Relaxed structures: Fm-3m Pd(110) on I4/mcm Co2B(101)

3 cells of Pd(110) on 2 of Co2B(101), with [1-1-2] along [010]; the film is strained by +2.9% and −3.8% in the plane and +0.9% along its normal. The learned potential PET-MAD placed the film on the substrate, for up to three pairs of terminations. DFT then relaxed up to 6 Å on each side of the interface, with the rest of the substrate held and the rest of the film rigid, and the same atoms of each slab alone.

The strained slab of Fm-3m Pd(110) alone (Pd27), relaxed in r2SCAN+rVV10:
27
Lattice="-2.9654 3.9182 0 -5.1771 -3.9182 0 0 0 24" pbc="T T F"
Pd -5.352 -0.757 6.562
Pd -2.638 -0.757 6.562
Pd -2.889 3.161 6.562
Pd -3.871 -2.716 7.833
Pd -4.122 1.202 7.833
Pd -1.408 1.202 7.833
Pd -5.356 -0.757 9.256
Pd -2.641 -0.757 9.256
Pd -2.893 3.161 9.256
Pd -3.874 -2.716 10.624
Pd -4.126 1.202 10.624
Pd -1.411 1.202 10.624
Pd -5.358 -0.757 12.006
Pd -2.644 -0.757 12.006
Pd -2.895 3.161 12.006
Pd -3.874 -2.715 13.362
Pd -4.125 1.203 13.362
Pd -1.411 1.203 13.362
Pd -5.351 -0.757 14.745
Pd -2.637 -0.757 14.745
Pd -2.888 3.161 14.745
Pd -3.867 -2.717 16.162
Pd -4.118 1.201 16.162
Pd -1.404 1.201 16.162
Pd -5.348 -0.758 17.449
Pd -2.634 -0.758 17.449
Pd -2.885 3.16 17.449
